Relaxed structures: P-1 Ca2V2O7(001) on P63/mmc WSe2(0001)

2 cells of Ca2V2O7(001) on 10 of WSe2(0001), with [100] along [11-20]; the film is strained by +4.1% and −0.8% in the plane and −0.6% along its normal. The learned potential PET-MAD placed the film on the substrate, for up to three pairs of terminations. DFT then relaxed up to 6 Å on each side of the interface, with the rest of the substrate held and the rest of the film rigid, and the same atoms of each slab alone.

The interface (24 Ca, 84 O, 80 Se, 24 V and 40 W atoms), relaxed in r2SCAN+rVV10:
252
Lattice="-6.5986 0 0 -1.6497 -14.2865 0 0 0 57.6" pbc="T T F"
Se -6.592 -13.341 7.163
Se -3.293 -13.341 7.163
Se -4.942 -10.484 7.163
Se -1.643 -10.484 7.163
Se -6.592 -7.626 7.163
Se -3.293 -7.626 7.163
Se -4.942 -4.769 7.163
Se -1.643 -4.769 7.163
Se -6.592 -1.912 7.163
Se -3.293 -1.912 7.163
W -4.945 -12.388 8.826
W -1.646 -12.388 8.826
W -6.595 -9.531 8.826
W -3.296 -9.531 8.826
W -4.945 -6.674 8.826
W -1.646 -6.674 8.826
W -6.595 -3.817 8.826
W -3.296 -3.817 8.826
W -4.945 -0.959 8.826
W -1.646 -0.959 8.826
Se -6.595 -13.341 10.487
Se -3.296 -13.341 10.487
Se -4.945 -10.484 10.487
Se -1.646 -10.484 10.487
Se -6.595 -7.627 10.487
Se -3.296 -7.627 10.487
Se -4.945 -4.769 10.487
Se -1.646 -4.769 10.487
Se -6.595 -1.912 10.487
Se -3.296 -1.912 10.487
Se -4.949 -12.382 13.803
Se -1.65 -12.382 13.803
Se -6.599 -9.524 13.803
Se -3.299 -9.524 13.803
Se -4.949 -6.667 13.803
Se -1.65 -6.667 13.803
Se -6.599 -3.81 13.803
Se -3.299 -3.81 13.803
Se -4.949 -0.952 13.803
Se -1.65 -0.952 13.803
W -6.599 -13.334 15.469
W -3.299 -13.334 15.469
W -4.949 -10.477 15.469
W -1.65 -10.477 15.469
W -6.599 -7.619 15.469
W -3.299 -7.619 15.469
W -4.949 -4.762 15.469
W -1.65 -4.762 15.469
W -6.599 -1.905 15.469
W -3.299 -1.905 15.469
Se -4.949 -12.382 17.135
Se -1.65 -12.382 17.135
Se -6.599 -9.524 17.135
Se -3.299 -9.524 17.135
Se -4.949 -6.667 17.135
Se -1.65 -6.667 17.135
Se -6.599 -3.81 17.135
Se -3.299 -3.81 17.135
Se -4.949 -0.952 17.135
Se -1.65 -0.952 17.135
Se -6.599 -13.334 20.345
Se -3.299 -13.334 20.345
Se -4.949 -10.477 20.345
Se -1.65 -10.477 20.345
Se -6.599 -7.619 20.345
Se -3.299 -7.619 20.345
Se -4.949 -4.762 20.345
Se -1.65 -4.762 20.345
Se -6.599 -1.905 20.345
Se -3.299 -1.905 20.345
W -4.949 -12.382 22.011
W -1.65 -12.382 22.011
W -6.599 -9.524 22.011
W -3.299 -9.524 22.011
W -4.949 -6.667 22.011
W -1.65 -6.667 22.011
W -6.599 -3.81 22.011
W -3.299 -3.81 22.011
W -4.949 -0.952 22.011
W -1.65 -0.952 22.011
Se -6.599 -13.334 23.677
Se -3.299 -13.334 23.677
Se -4.949 -10.477 23.677
Se -1.65 -10.477 23.677
Se -6.599 -7.619 23.677
Se -3.299 -7.619 23.677
Se -4.949 -4.762 23.677
Se -1.65 -4.762 23.677
Se -6.599 -1.905 23.677
Se -3.299 -1.905 23.677
Se -4.934 -6.689 26.939
Se -1.638 -6.689 26.935
Se -6.574 -3.83 26.939
Se -4.912 -0.96 26.948
Se -1.622 -0.967 26.947
Se -4.926 -12.402 26.971
Se -1.628 -12.408 26.96
Se -6.583 -9.55 26.953
Se -3.281 -9.544 26.953
Se -3.279 -3.828 26.951
W -6.582 -13.356 28.635
W -3.268 -13.361 28.631
W -4.928 -10.485 28.623
W -1.634 -10.502 28.618
W -6.59 -7.633 28.605
W -3.285 -7.632 28.615
W -4.935 -4.79 28.608
W -1.623 -4.79 28.603
W -6.563 -1.922 28.601
W -3.268 -1.919 28.618
Se -4.924 -12.39 30.277
Se -1.633 -12.4 30.304
Se -6.59 -9.535 30.283
Se -3.274 -9.533 30.287
Se -4.949 -6.691 30.272
Se -1.632 -6.685 30.277
Se -6.578 -3.824 30.273
Se -3.272 -3.842 30.267
Se -4.916 -0.979 30.288
Se -1.602 -0.992 30.278
O -4.373 -14.226 32.733
O -3.437 -7.11 32.753
O -6.985 -7.344 33.214
O -6.2 -0.199 33.214
O -4.863 -9.529 33.282
O -4.072 -2.385 33.283
Ca -4.409 -11.913 33.428
Ca -3.556 -4.767 33.427
O -6.65 -11.989 33.53
O -5.79 -4.856 33.517
Ca -7.144 -9.618 33.796
Ca -6.345 -2.491 33.797
V -3.956 -8.186 33.905
V -3.176 -1.033 33.898
V -7.433 -13.311 34.274
V -6.575 -6.167 34.273
O -2.449 -12.359 34.446
O -1.588 -5.193 34.442
O -2.591 -8.855 34.711
O -1.79 -1.685 34.685
O -4.967 -7.15 34.94
O -4.181 -0.016 34.952
O -4.471 -11.498 35.718
O -3.636 -4.352 35.716
O -6.708 -9.738 36.02
O -5.893 -2.608 36.014
O -7.804 -13.484 36.119
O -6.957 -6.339 36.114
V -2.755 -12.549 36.275
V -1.91 -5.404 36.268
V -5.409 -10.521 36.798
V -4.587 -3.382 36.793
O -2.822 -6.64 36.94
O -3.664 -13.786 36.95
Ca -2.114 -8.925 36.994
Ca -1.299 -1.777 36.985
O -2.322 -11.348 37.341
O -1.489 -4.204 37.339
Ca -5.915 -14.025 37.377
Ca -5.077 -6.884 37.376
O -3.638 -2.139 37.545
O -4.456 -9.281 37.55
O -6.005 -11.555 37.987
O -5.18 -4.412 37.987
O -7.778 -14.263 38.875
O -6.954 -7.12 38.875
O -1.869 -9.371 39.317
O -1.045 -2.228 39.317
Ca -7.859 -11.756 39.476
O -4.022 -7.287 39.486
Ca -7.035 -4.613 39.476
O -3.198 -0.144 39.486
O -3.511 -12.036 39.9
Ca -4.246 -9.713 39.889
O -2.686 -4.893 39.9
Ca -3.421 -2.569 39.889
V -0.94 -8.127 40.098
V -0.115 -0.984 40.098
V -4.393 -13.273 40.591
V -3.568 -6.129 40.591
O -5.962 -12.277 40.705
O -5.137 -5.134 40.705
O -6.256 -8.869 40.93
O -5.431 -1.726 40.93
O -1.915 -7.175 41.181
O -1.091 -0.032 41.181
O -1.394 -11.395 41.924
O -0.569 -4.252 41.924
O -3.655 -9.696 42.173
O -2.83 -2.552 42.173
O -4.77 -13.431 42.399
O -3.945 -6.288 42.399
V -6.336 -12.438 42.514
V -5.511 -5.295 42.514
V -2.369 -10.438 43.003
V -1.545 -3.295 43.003
O -7.218 -13.672 43.21
Ca -5.664 -8.857 43.214
O -6.393 -6.529 43.21
Ca -4.839 -1.714 43.214
Ca -2.869 -13.951 43.629
O -5.883 -11.279 43.617
Ca -2.044 -6.808 43.629
O -5.059 -4.136 43.617
O -1.442 -9.194 43.785
O -0.617 -2.05 43.785
O -2.949 -11.441 44.232
O -2.125 -4.298 44.232
O -4.723 -14.149 45.119
O -3.898 -7.006 45.119
O -5.448 -9.287 45.556
O -4.623 -2.144 45.556
Ca -4.821 -11.678 45.753
O -0.997 -7.207 45.766
Ca -3.997 -4.535 45.753
O -0.173 -0.064 45.766
Ca -1.171 -9.623 46.134
Ca -0.346 -2.48 46.134
O -7.081 -11.914 46.156
O -6.256 -4.771 46.156
V -4.494 -8.043 46.303
V -3.669 -0.899 46.303
V -7.999 -13.142 46.831
V -7.174 -5.999 46.831
O -2.948 -12.225 46.995
O -2.123 -5.082 46.995
O -3.192 -8.831 47.072
O -2.367 -1.688 47.072
O -6.256 -14.209 47.371
O -5.431 -7.066 47.371
O -4.937 -11.457 48.23
O -4.112 -4.314 48.23
O -7.313 -9.747 48.447
O -6.489 -2.603 48.447
O -1.679 -13.331 48.659
O -0.854 -6.188 48.659
V -3.313 -12.405 48.862
V -2.488 -5.261 48.862
V -5.934 -10.38 49.263
Ca -2.779 -8.967 49.284
V -5.109 -3.236 49.263
Ca -1.955 -1.824 49.284
Ca -6.296 -13.737 49.635
O -4.05 -13.746 49.621
Ca -5.471 -6.593 49.635
O -3.225 -6.603 49.621
O -5.046 -8.999 49.836
O -4.221 -1.855 49.836
O -2.896 -11.232 49.912
O -2.071 -4.089 49.912
O -6.406 -11.442 50.438
O -5.582 -4.299 50.438

The strained slab of P-1 Ca2V2O7(001) alone (24 Ca, 84 O and 24 V atoms), relaxed in r2SCAN+rVV10:
132
Lattice="-6.5986 0 0 -1.6497 -14.2865 0 0 0 32" pbc="T T F"
O -4.307 -14.282 7.105
O -3.481 -7.139 7.105
O -4.858 -9.562 7.728
O -6.993 -7.342 7.651
O -4.034 -2.418 7.728
O -6.168 -0.198 7.651
O -6.673 -11.966 7.948
Ca -4.436 -11.989 7.912
O -5.848 -4.823 7.948
Ca -3.611 -4.846 7.912
Ca -7.127 -9.603 8.263
V -3.96 -8.186 8.292
Ca -6.303 -2.46 8.263
V -3.135 -1.042 8.292
V -7.412 -13.31 8.703
V -6.587 -6.167 8.703
O -2.452 -12.382 8.9
O -1.627 -5.239 8.9
O -2.586 -8.818 9.121
O -1.761 -1.675 9.121
O -5.77 -14.247 9.331
O -4.945 -7.103 9.331
O -4.467 -11.507 10.177
O -3.642 -4.364 10.177
O -6.702 -9.735 10.475
O -5.878 -2.592 10.475
O -7.768 -13.494 10.555
O -6.944 -6.351 10.555
V -2.723 -12.572 10.722
V -1.898 -5.429 10.722
V -5.401 -10.525 11.249
V -4.576 -3.382 11.249
O -3.64 -13.803 11.398
Ca -2.122 -8.943 11.427
O -2.815 -6.66 11.398
Ca -1.297 -1.799 11.427
Ca -5.893 -14.03 11.815
O -2.303 -11.36 11.783
Ca -5.068 -6.886 11.815
O -1.478 -4.217 11.783
O -4.446 -9.284 11.999
O -3.621 -2.141 11.999
O -5.996 -11.556 12.438
O -5.171 -4.413 12.438
O -7.77 -14.264 13.326
O -6.945 -7.121 13.326
O -1.861 -9.372 13.767
O -1.036 -2.229 13.767
Ca -7.851 -11.757 13.926
O -4.014 -7.288 13.937
Ca -7.026 -4.614 13.926
O -3.189 -0.145 13.937
Ca -4.238 -9.714 14.34
Ca -3.413 -2.57 14.34
O -3.503 -12.037 14.35
O -2.678 -4.894 14.35
V -7.53 -8.128 14.549
V -6.705 -0.985 14.549
V -4.384 -13.274 15.041
V -3.56 -6.13 15.041
O -5.954 -12.278 15.156
O -5.129 -5.135 15.156
O -6.247 -8.87 15.381
O -5.423 -1.727 15.381
O -1.907 -7.176 15.632
O -1.082 -0.033 15.632
O -1.386 -11.396 16.374
O -0.561 -4.253 16.374
O -3.646 -9.697 16.623
O -2.821 -2.553 16.623
O -4.762 -13.432 16.85
O -3.937 -6.289 16.85
V -6.328 -12.439 16.965
V -5.503 -5.296 16.965
V -2.361 -10.439 17.453
V -1.536 -3.296 17.453
O -7.209 -13.674 17.661
Ca -5.655 -8.858 17.665
O -6.385 -6.53 17.661
Ca -4.831 -1.715 17.665
Ca -2.861 -13.952 18.08
O -5.875 -11.28 18.068
Ca -2.036 -6.809 18.08
O -5.05 -4.137 18.068
O -1.433 -9.195 18.236
O -0.609 -2.051 18.236
O -2.941 -11.442 18.682
O -2.116 -4.299 18.682
O -4.715 -14.151 19.57
O -3.89 -7.007 19.57
O -5.44 -9.288 20.007
O -4.615 -2.145 20.007
Ca -4.813 -11.679 20.203
O -0.989 -7.208 20.216
Ca -3.988 -4.536 20.203
O -0.164 -0.065 20.216
O -7.072 -11.915 20.607
Ca -1.163 -9.624 20.585
O -6.247 -4.772 20.607
Ca -0.338 -2.481 20.585
V -4.485 -8.044 20.753
V -3.66 -0.901 20.753
V -7.991 -13.143 21.281
V -7.166 -6 21.281
O -2.94 -12.226 21.446
O -2.115 -5.083 21.446
O -3.183 -8.832 21.523
O -2.358 -1.689 21.523
O -6.248 -14.21 21.822
O -5.423 -7.067 21.822
O -4.929 -11.458 22.681
O -4.104 -4.315 22.681
O -7.305 -9.748 22.897
O -6.48 -2.604 22.897
O -1.67 -13.332 23.11
O -0.845 -6.189 23.11
V -3.304 -12.406 23.313
V -2.479 -5.263 23.313
V -5.925 -10.381 23.714
Ca -2.771 -8.968 23.735
V -5.101 -3.237 23.714
Ca -1.946 -1.825 23.735
Ca -6.287 -13.738 24.085
O -4.042 -13.747 24.072
Ca -5.463 -6.595 24.085
O -3.217 -6.604 24.072
O -5.038 -9 24.286
O -4.213 -1.856 24.286
O -2.887 -11.233 24.363
O -2.062 -4.09 24.363
O -6.398 -11.443 24.888
O -5.573 -4.3 24.888

The interface (24 Ca, 84 O, 80 Se, 24 V and 40 W atoms), relaxed in r2SCAN+rVV10:
252
Lattice="-6.5986 0 0 -1.6497 -14.2865 0 0 0 60.48" pbc="T T F"
Se -6.592 -13.341 7.857
Se -3.293 -13.341 7.857
Se -4.942 -10.484 7.857
Se -1.643 -10.484 7.857
Se -6.592 -7.626 7.857
Se -3.293 -7.626 7.857
Se -4.942 -4.769 7.857
Se -1.643 -4.769 7.857
Se -6.592 -1.912 7.857
Se -3.293 -1.912 7.857
W -4.945 -12.388 9.521
W -1.646 -12.388 9.521
W -6.595 -9.531 9.521
W -3.296 -9.531 9.521
W -4.945 -6.674 9.521
W -1.646 -6.674 9.521
W -6.595 -3.817 9.521
W -3.296 -3.817 9.521
W -4.945 -0.959 9.521
W -1.646 -0.959 9.521
Se -6.595 -13.341 11.181
Se -3.296 -13.341 11.181
Se -4.945 -10.484 11.181
Se -1.646 -10.484 11.181
Se -6.595 -7.627 11.181
Se -3.296 -7.627 11.181
Se -4.945 -4.769 11.181
Se -1.646 -4.769 11.181
Se -6.595 -1.912 11.181
Se -3.296 -1.912 11.181
Se -4.949 -12.382 14.497
Se -1.65 -12.382 14.497
Se -6.599 -9.524 14.497
Se -3.299 -9.524 14.497
Se -4.949 -6.667 14.497
Se -1.65 -6.667 14.497
Se -6.599 -3.81 14.497
Se -3.299 -3.81 14.497
Se -4.949 -0.952 14.497
Se -1.65 -0.952 14.497
W -6.599 -13.334 16.163
W -3.299 -13.334 16.163
W -4.949 -10.477 16.163
W -1.65 -10.477 16.163
W -6.599 -7.619 16.163
W -3.299 -7.619 16.163
W -4.949 -4.762 16.163
W -1.65 -4.762 16.163
W -6.599 -1.905 16.163
W -3.299 -1.905 16.163
Se -4.949 -12.382 17.83
Se -1.65 -12.382 17.83
Se -6.599 -9.524 17.83
Se -3.299 -9.524 17.83
Se -4.949 -6.667 17.83
Se -1.65 -6.667 17.83
Se -6.599 -3.81 17.83
Se -3.299 -3.81 17.83
Se -4.949 -0.952 17.83
Se -1.65 -0.952 17.83
Se -6.599 -13.334 21.039
Se -3.299 -13.334 21.039
Se -4.949 -10.477 21.039
Se -1.65 -10.477 21.039
Se -6.599 -7.619 21.039
Se -3.299 -7.619 21.039
Se -4.949 -4.762 21.039
Se -1.65 -4.762 21.039
Se -6.599 -1.905 21.039
Se -3.299 -1.905 21.039
W -4.949 -12.382 22.705
W -1.65 -12.382 22.705
W -6.599 -9.524 22.705
W -3.299 -9.524 22.705
W -4.949 -6.667 22.705
W -1.65 -6.667 22.705
W -6.599 -3.81 22.705
W -3.299 -3.81 22.705
W -4.949 -0.952 22.705
W -1.65 -0.952 22.705
Se -6.599 -13.334 24.371
Se -3.299 -13.334 24.371
Se -4.949 -10.477 24.371
Se -1.65 -10.477 24.371
Se -6.599 -7.619 24.371
Se -3.299 -7.619 24.371
Se -4.949 -4.762 24.371
Se -1.65 -4.762 24.371
Se -6.599 -1.905 24.371
Se -3.299 -1.905 24.371
Se -3.267 -9.505 27.65
Se -4.915 -12.366 27.659
Se -1.624 -12.376 27.651
Se -6.56 -9.504 27.654
Se -4.919 -6.651 27.665
Se -1.619 -6.652 27.66
Se -6.568 -3.795 27.666
Se -3.271 -3.798 27.661
Se -4.92 -0.94 27.657
Se -1.623 -0.938 27.659
W -6.57 -13.316 29.318
W -3.27 -13.322 29.33
W -4.912 -10.46 29.324
W -1.615 -10.466 29.306
W -6.57 -7.603 29.33
W -3.267 -7.606 29.327
W -4.917 -4.748 29.331
W -1.622 -4.749 29.327
W -6.574 -1.886 29.327
W -3.269 -1.892 29.327
Se -4.922 -12.363 30.993
Se -1.617 -12.363 30.989
Se -6.573 -9.517 30.98
Se -3.246 -9.519 30.976
Se -4.918 -6.654 31
Se -1.623 -6.65 30.992
Se -6.57 -3.793 30.997
Se -3.267 -3.797 30.995
Se -4.92 -0.93 30.973
Se -1.626 -0.939 30.999
O -4.575 -9.074 33.545
O -3.673 -2.022 33.618
O -7.173 -7.683 33.917
O -6.299 -0.562 33.919
O -3.685 -13.139 34.443
V -5.804 -8.791 34.547
O -2.892 -5.983 34.453
V -4.932 -1.673 34.569
V -2.405 -13.998 35.069
O -6.46 -10.327 35.055
V -1.614 -6.844 35.08
O -5.634 -3.18 35.09
Ca -5.737 -12.575 35.324
Ca -4.94 -5.436 35.325
Ca -2.004 -10.421 35.789
O -5.181 -7.794 35.78
Ca -1.196 -3.264 35.776
O -4.324 -0.652 35.788
O -8.05 -12.789 35.901
O -0.655 -5.637 35.908
O -2.165 -8.014 36.191
O -1.316 -0.866 36.19
O -3.9 -10.576 37.157
O -3.07 -3.423 37.168
O -5.403 -12.866 37.64
O -4.581 -5.719 37.635
Ca -4.008 -8.12 37.732
Ca -3.169 -0.972 37.741
O -7.542 -10.795 37.801
O -6.726 -3.644 37.801
Ca -7.755 -13.203 38.21
Ca -6.932 -6.049 38.213
O -6.231 -8.334 38.302
O -5.397 -1.194 38.297
V -4.468 -11.607 38.387
V -3.643 -4.463 38.386
V -7.122 -9.608 38.9
V -6.293 -2.463 38.899
O -2.109 -8.657 38.994
O -1.274 -1.499 38.997
O -3.162 -12.341 39.197
O -2.34 -5.199 39.199
O -5.455 -10.685 39.475
O -4.63 -3.542 39.475
O -4.109 -7.761 40.218
O -3.284 -0.618 40.218
O -7.194 -13.205 40.467
O -6.369 -6.062 40.467
O -7.485 -9.798 40.693
O -6.66 -2.655 40.693
V -2.452 -8.804 40.808
V -1.627 -1.661 40.808
V -5.909 -13.948 41.297
V -5.084 -6.804 41.297
Ca -2.604 -12.367 41.508
O -3.333 -10.039 41.504
Ca -1.78 -5.223 41.508
O -2.509 -2.896 41.504
Ca -5.583 -10.317 41.923
O -1.999 -7.646 41.911
Ca -4.759 -3.174 41.923
O -1.174 -0.502 41.911
O -4.981 -12.703 42.079
O -4.156 -5.56 42.079
O -5.664 -7.808 42.526
O -4.839 -0.665 42.526
O -7.438 -10.516 43.413
O -6.613 -3.373 43.413
O -2.354 -12.768 43.855
O -1.529 -5.624 43.855
O -4.506 -10.684 44.024
Ca -7.519 -8.009 44.014
O -3.682 -3.54 44.024
Ca -6.694 -0.866 44.014
Ca -4.73 -13.109 44.428
O -3.171 -8.289 44.438
Ca -3.905 -5.966 44.428
O -2.346 -1.146 44.438
V -1.424 -11.523 44.636
V -0.599 -4.38 44.636
V -4.052 -9.526 45.129
V -3.227 -2.382 45.129
O -5.621 -8.53 45.243
O -4.796 -1.387 45.243
O -6.74 -12.265 45.468
O -5.915 -5.122 45.468
O -2.4 -10.572 45.72
O -1.575 -3.429 45.72
O -1.054 -7.648 46.462
O -0.229 -0.505 46.462
O -4.139 -13.092 46.711
O -3.314 -5.949 46.711
O -4.408 -9.671 46.947
O -3.583 -2.528 46.947
V -5.983 -8.712 47.044
V -5.158 -1.569 47.044
V -2.849 -13.834 47.535
V -2.025 -6.69 47.535
Ca -6.17 -12.26 47.698
O -6.877 -9.968 47.673
Ca -5.345 -5.117 47.698
O -6.052 -2.825 47.673
O -5.552 -7.52 48.127
O -4.727 -0.377 48.127
Ca -2.498 -10.171 48.25
Ca -1.673 -3.027 48.25
O -1.916 -12.573 48.278
O -1.091 -5.43 48.278
O -2.606 -7.708 48.765
O -1.781 -0.565 48.765
O -4.333 -10.26 49.777
O -3.508 -3.116 49.777
O -5.895 -12.629 49.987
O -5.07 -5.486 49.987
Ca -4.501 -7.841 50.151
Ca -3.676 -0.698 50.151
O -1.392 -10.472 50.256
O -0.567 -3.329 50.256
Ca -1.583 -12.873 50.584
Ca -0.758 -5.729 50.584
V -4.898 -11.466 50.839
V -4.073 -4.322 50.839
O -6.624 -7.968 50.945
O -5.8 -0.825 50.945
O -3.651 -12.405 51.416
O -2.826 -5.262 51.416
V -7.266 -9.515 51.477
V -6.442 -2.372 51.477
O -5.893 -10.647 52.032
O -5.068 -3.504 52.032
O -1.775 -9.251 52.603
O -0.95 -2.108 52.603

The strained slab of P-1 Ca2V2O7(001) alone (24 Ca, 84 O and 24 V atoms), relaxed in r2SCAN+rVV10:
132
Lattice="-6.5986 0 0 -1.6497 -14.2865 0 0 0 33.6" pbc="T T F"
O -4.702 -9.07 7.17
O -3.876 -1.927 7.172
O -7.191 -7.674 7.731
O -6.366 -0.531 7.731
O -3.672 -13.077 8.335
V -5.81 -8.8 8.293
O -2.845 -5.931 8.336
V -4.985 -1.657 8.294
O -6.453 -10.34 8.832
O -5.629 -3.197 8.832
V -2.413 -13.992 8.925
V -1.587 -6.848 8.925
Ca -5.735 -12.587 9.16
Ca -4.909 -5.443 9.16
O -5.091 -7.832 9.508
O -4.267 -0.688 9.509
Ca -1.976 -10.449 9.618
Ca -1.151 -3.307 9.617
O -8.022 -12.815 9.764
O -7.195 -5.672 9.764
O -2.139 -8.036 10.017
O -1.315 -0.894 10.016
O -3.884 -10.592 10.983
O -3.059 -3.449 10.983
O -5.388 -12.883 11.471
Ca -3.995 -8.143 11.517
O -4.563 -5.74 11.471
Ca -3.17 -0.999 11.517
O -7.524 -10.8 11.629
O -6.699 -3.656 11.629
Ca -7.739 -13.204 12.052
O -6.215 -8.344 12.099
Ca -6.914 -6.061 12.053
O -5.39 -1.2 12.1
V -4.455 -11.618 12.214
V -3.63 -4.475 12.214
V -7.106 -9.608 12.72
V -6.281 -2.465 12.72
O -2.09 -8.655 12.816
O -1.265 -1.512 12.816
O -3.148 -12.342 13.03
O -2.323 -5.199 13.03
O -5.44 -10.687 13.299
O -4.615 -3.543 13.299
O -4.094 -7.763 14.041
O -3.269 -0.62 14.041
O -7.179 -13.207 14.29
O -6.354 -6.064 14.29
O -7.47 -9.799 14.517
O -6.645 -2.656 14.517
V -2.437 -8.806 14.631
V -1.612 -1.663 14.631
V -5.894 -13.949 15.12
V -5.069 -6.806 15.12
Ca -2.59 -12.368 15.331
O -3.319 -10.04 15.328
Ca -1.765 -5.225 15.331
O -2.494 -2.897 15.328
Ca -5.569 -10.319 15.746
O -1.984 -7.647 15.735
Ca -4.744 -3.176 15.746
O -1.159 -0.504 15.735
O -4.966 -12.705 15.903
O -4.141 -5.561 15.903
O -5.649 -7.809 16.349
O -4.824 -0.666 16.349
O -7.423 -10.517 17.237
O -6.598 -3.374 17.237
O -2.339 -12.769 17.678
O -1.514 -5.626 17.678
O -4.492 -10.685 17.848
Ca -7.504 -8.011 17.837
O -3.667 -3.542 17.848
Ca -6.679 -0.868 17.837
Ca -4.715 -13.11 18.251
O -3.156 -8.29 18.261
Ca -3.89 -5.967 18.251
O -2.331 -1.147 18.261
V -1.409 -11.524 18.46
V -0.584 -4.381 18.46
V -4.037 -9.527 18.952
V -3.212 -2.384 18.952
O -5.606 -8.531 19.067
O -4.781 -1.388 19.067
O -6.725 -12.267 19.292
O -5.9 -5.123 19.292
O -2.385 -10.573 19.543
O -1.56 -3.43 19.543
O -1.039 -7.65 20.286
O -0.214 -0.506 20.286
O -4.124 -13.093 20.535
O -3.299 -5.95 20.535
O -4.393 -9.672 20.77
O -3.568 -2.529 20.77
V -5.968 -8.714 20.868
V -5.143 -1.57 20.868
V -2.834 -13.835 21.358
V -2.01 -6.692 21.358
Ca -6.155 -12.261 21.522
O -6.862 -9.969 21.497
Ca -5.33 -5.118 21.522
O -6.037 -2.826 21.497
O -5.537 -7.521 21.951
O -4.712 -0.378 21.951
O -1.901 -12.575 22.102
Ca -2.483 -10.172 22.073
O -1.076 -5.431 22.102
Ca -1.658 -3.029 22.073
O -2.591 -7.71 22.588
O -1.766 -0.566 22.588
O -4.318 -10.261 23.601
O -3.494 -3.118 23.601
O -5.88 -12.63 23.811
O -5.055 -5.487 23.811
Ca -4.486 -7.843 23.974
Ca -3.661 -0.7 23.974
O -1.377 -10.473 24.08
O -0.553 -3.33 24.08
Ca -1.568 -12.874 24.408
Ca -0.744 -5.731 24.408
V -4.883 -11.467 24.662
V -4.058 -4.324 24.662
O -6.609 -7.97 24.768
O -5.785 -0.826 24.768
O -3.636 -12.407 25.24
O -2.811 -5.263 25.24
V -7.252 -9.517 25.3
V -6.427 -2.373 25.3
O -5.878 -10.649 25.855
O -5.053 -3.506 25.855
O -1.76 -9.252 26.426
O -0.935 -2.109 26.426
